Relaxed point defects in La2Ir2O7 (Pnnm)

Each is one defect in a periodic cell, named by the atoms that it adds and removes. Nearby atoms may have rearranged, and its site needn't be the most stable one. Unless it was free, the lattice is the bulk crystal's, which may come from another functional.

One O vacancy (Ir16La16O55, net moment 0.2 μB), relaxed in r2SCAN:
87
Lattice="-5.9827 0 8.0319 -11.9653 0 0 -11.9653 -12.1454 16.0639" pbc="T T T"
O -7.524 -0.529 1.994
O -1.647 -0.452 2.004
O -12.97 -2.347 3.994
O -6.988 -2.347 4.038
O -9.704 -1.365 3.959
Ir -13.856 -0.598 4.027
Ir -7.874 -0.598 4.005
O -3.722 -1.365 4.073
O -9.904 -3.691 6.024
O -15.921 -3.643 6.045
La -11.376 -1.832 6.004
O -13.507 -0.529 6.038
O -7.629 -0.452 6.028
La -5.452 -1.719 6.091
O -10.44 -5.606 8.032
O -16.392 -5.499 8.032
La -8.403 -4.221 8.032
La -14.326 -4.061 8.032
O -12.561 -2.415 8.032
O -7.054 -2.31 8.032
O -9.865 -1.367 8.032
O -15.752 -1.334 8.032
Ir -13.848 -0.722 8.032
Ir -7.992 -0.555 8.032
O -17.174 -7.418 9.999
O -11.215 -7.434 9.997
Ir -19.005 -6.658 10.023
Ir -13.041 -6.639 10.005
Ir -16.814 -5.399 10.019
Ir -10.834 -5.434 10.024
O -18.654 -4.633 10.013
O -12.659 -4.625 10.046
O -9.904 -3.691 10.04
O -15.921 -3.643 10.019
La -17.417 -1.719 9.972
La -11.376 -1.832 10.06
O -8.949 -6.079 10.223
O -14.929 -6.04 10.245
La -15.49 -7.803 12.046
La -9.507 -7.803 12.049
O -13.308 -6.652 12.043
O -16.557 -5.52 12.048
O -10.574 -5.52 12.048
La -20.352 -4.311 12.041
O -19.291 -6.652 12.052
La -14.369 -4.311 12.054
O -14.932 -6.079 13.873
O -20.912 -6.04 13.851
La -18.509 -10.333 14.027
La -12.497 -10.363 14.109
O -13.896 -8.424 14.1
O -17.198 -7.434 14.098
O -11.192 -7.418 14.096
Ir -13.022 -6.658 14.073
Ir -19.023 -6.639 14.091
Ir -16.817 -5.434 14.072
Ir -10.831 -5.399 14.077
O -18.641 -4.625 14.05
O -12.671 -4.633 14.082
O -19.907 -8.411 14.162
O -12.133 -12.074 16.064
O -18.146 -11.753 16.064
Ir -21.893 -11.457 16.064
Ir -16.166 -11.49 16.064
O -14.323 -10.707 16.064
O -22.831 -9.701 16.064
O -16.938 -9.663 16.064
La -15.456 -7.89 16.064
La -21.483 -7.801 16.064
O -13.396 -6.459 16.064
O -19.408 -6.355 16.064
O -22.252 -11.6 18.014
La -24.462 -10.363 18.019
O -19.907 -8.411 17.965
O -13.896 -8.424 18.028
O -16.458 -11.661 18.096
La -18.509 -10.333 18.101
O -23.926 -12.113 19.844
Ir -22.034 -11.497 20.054
Ir -16.052 -11.497 20.106
O -26.182 -10.718 20.078
O -20.199 -10.718 20.082
O -22.932 -9.744 20.099
O -16.95 -9.744 20.061
O -17.943 -12.113 20.315
O -22.441 -11.661 22.063
O -28.235 -11.6 22.145
